Relaxed surfaces of Cd2Sn2Sb3P (C2)

Miller indices refer to the conventional cell with roughly a = 14.1 Å, b = 6.5 Å, c = 6.4 Å, beta = 116.3°. A slab's termination, or an adsorbate's site, needn't be the most stable one. Unless it was free, the lattice is the bulk crystal's, which may come from another functional.

A (110) slab (6 Cd, 3 P, 9 Sb and 6 Sn atoms), relaxed in r2SCAN+rVV10 with the first 11 atoms held:
24
Lattice="6.3404 0 0 -3.079 7.0424 0 0 0 30.582" pbc="T T F"
Sb 0 2.114 11.987
Cd -1.713 4.188 12.892
Sb -0.007 6.361 13.403
Cd 1.713 1.629 14.198
P 3.17 3.609 14.918
Sn 1.693 5.61 15.5
Sb 0.007 0.767 16.257
Sn 4.648 2.906 16.88
Sb 0 5.023 17.69
Cd 1.366 0.056 18.595
Sb 3.072 2.229 19.105
Sb 0.51 3.429 7.214
Cd 4.845 1.826 7.989
Cd -0.942 5.321 8.688
P 3.102 0.631 9.25
Sn 1.599 2.7 9.743
Sb 3.279 4.867 10.478
Sn 1.596 7.021 11.209
Cd 1.536 4.39 20.01
P 2.982 6.439 20.506
Sn 4.871 1.539 21.2
Sn -1.258 5.814 21.765
Sb 0.58 3.17 22.36
Sb 2.632 1.185 23.039

A (110) slab (6 Cd, 3 P, 9 Sb and 6 Sn atoms), relaxed in r2SCAN+rVV10 with the first 11 atoms held:
24
Lattice="6.3404 0 0 -3.079 7.0424 0 0 0 30.6912" pbc="T T F"
Cd 4.627 1.279 11.586
Sb -0.007 3.451 12.097
Cd -1.366 5.761 12.892
P 3.17 0.699 13.612
Sn 1.693 2.701 14.194
Sb 3.269 4.9 14.951
Sn 1.569 7.039 15.574
Sb 0 2.114 16.384
Cd -1.713 4.188 17.289
Sb -0.007 6.361 17.799
Cd 1.713 1.629 18.595
P 0.324 4.999 7.876
Sn -1.625 6.775 8.068
Cd -1.322 3.229 8.206
Sb 3.012 1.839 9.343
Sn 1.62 4.26 9.929
Sb 3.373 6.344 10.648
P 3.232 3.583 19.289
Sn 1.725 5.53 19.855
Sb -0.084 0.757 20.692
Sn 4.498 2.964 21.404
Sb 0.289 4.79 22.208
Cd 2.023 0.456 22.53
Sb 2.477 3.116 23.448

A (001) slab (6 Cd, 3 P, 9 Sb and 6 Sn atoms), relaxed in r2SCAN+rVV10 with the first 11 atoms held:
24
Lattice="6.4018 0 0 -3.2009 6.9878 0 0 0 30.5503" pbc="T T F"
Sb 1.44 5.616 11.504
Cd -0.002 0.749 11.977
Sb 4.65 2.794 12.882
Cd -0.002 4.838 13.787
Sb -1.761 6.959 14.259
Sn 2.967 2.177 15.07
P 1.538 4.191 15.728
Sn 2.967 6.204 16.385
Sb 4.641 1.422 17.196
Cd -0.002 3.543 17.669
Sb -1.752 5.587 18.573
Sb 2.034 6.292 7.318
Sb 4.31 4.449 8.322
Cd -0.368 1.765 8.419
Sn -0.125 6.351 9.286
P 1.635 1.442 10.008
Sn 3.02 3.48 10.674
Cd 3.057 0.798 19.453
Sb 1.216 2.804 20.095
Sn 2.949 4.921 20.743
P 4.8 0.085 21.238
Cd -0.143 5.82 22.448
Sn -0.167 1.915 22.506
Sb 4.299 4.081 23.099

A (001) slab (24 Cd, 12 P, 36 Sb and 24 Sn atoms), relaxed in r2SCAN+rVV10:
96
Lattice="6.4018 0 0 0 27.9514 0 0 0 31.4551" pbc="T T F"
Sb 5.126 13.595 7.391
Sb 5.126 27.571 7.391
Sb 0.818 11.771 8.196
Sb 0.818 25.747 8.196
Sb 4.643 4.507 8.467
Sb 4.643 18.483 8.467
Cd 6.065 1.979 8.56
Cd 6.065 15.954 8.56
Cd 2.858 7.009 8.751
Cd 2.858 20.985 8.751
Sn 2.964 13.426 9.331
Sn 2.964 27.402 9.331
Sn 0.134 6.456 9.408
Sn 0.134 20.432 9.408
P 1.727 1.598 10.036
P 4.821 8.286 9.984
P 1.727 15.574 10.036
P 4.821 22.262 9.984
Sn 6.04 10.54 10.54
Sn 6.04 24.516 10.54
Sn 3.183 3.577 10.784
Sn 3.183 17.552 10.784
Sb 4.511 12.65 11.567
Sb 4.511 26.625 11.567
Sb 1.483 5.582 11.728
Sb 1.483 19.558 11.728
Cd 0.085 0.699 11.852
Cd 0.085 14.675 11.852
Cd 3.297 7.722 12.022
Cd 3.297 21.698 12.022
Sb 1.441 9.81 12.685
Sb 1.441 23.785 12.685
Sb 4.778 2.73 12.957
Sb 4.778 16.705 12.957
Cd 3.139 11.797 13.842
Cd 3.139 25.773 13.842
Cd 0.017 4.788 13.96
Cd 0.017 18.764 13.96
Sb 4.667 6.925 14.34
Sb 1.397 13.938 14.252
Sb 4.667 20.901 14.34
Sb 1.397 27.914 14.252
Sn 6.248 9.148 14.963
Sn 6.248 23.124 14.963
Sn 2.968 2.139 15.076
Sn 2.968 16.115 15.076
P 4.817 11.15 15.655
P 4.817 25.125 15.655
P 1.616 4.175 15.833
P 1.616 18.151 15.833
Sn 6.169 13.186 16.413
Sn 6.169 27.162 16.413
Sn 3.047 6.177 16.525
Sn 3.047 20.153 16.525
Sb 1.467 8.4 17.148
Sb 1.467 22.376 17.148
Sb 4.598 1.387 17.237
Sb 4.598 15.363 17.237
Cd 3.217 10.537 17.529
Cd 3.217 24.513 17.529
Cd 6.34 3.528 17.647
Cd 6.34 17.504 17.647
Sb 1.577 12.595 18.531
Sb 1.577 26.571 18.531
Sb 4.642 5.515 18.803
Sb 4.642 19.491 18.803
Cd 0.096 7.603 19.466
Cd 0.096 21.579 19.466
Cd 3.286 0.65 19.636
Cd 3.286 14.626 19.636
Sb 4.684 9.743 19.76
Sb 4.684 23.718 19.76
Sb 1.31 2.675 19.921
Sb 1.31 16.651 19.921
Sn 6.384 11.749 20.704
Sn 6.384 25.724 20.704
Sn 2.839 4.785 20.948
Sn 2.839 18.761 20.948
P 1.62 7.039 21.504
P 4.928 13.727 21.453
P 1.62 21.015 21.504
P 4.928 27.703 21.453
Sn 3.335 8.869 22.081
Sn 3.335 22.844 22.081
Sn 6.164 1.899 22.157
Sn 6.164 15.875 22.157
Cd 6.059 8.316 22.737
Cd 6.059 22.291 22.737
Cd 2.864 13.346 22.928
Cd 2.864 27.322 22.928
Sb 1.442 10.818 23.021
Sb 1.442 24.794 23.021
Sb 4.019 3.554 23.292
Sb 4.019 17.529 23.292
Sb 1.925 1.73 24.098
Sb 1.925 15.706 24.098
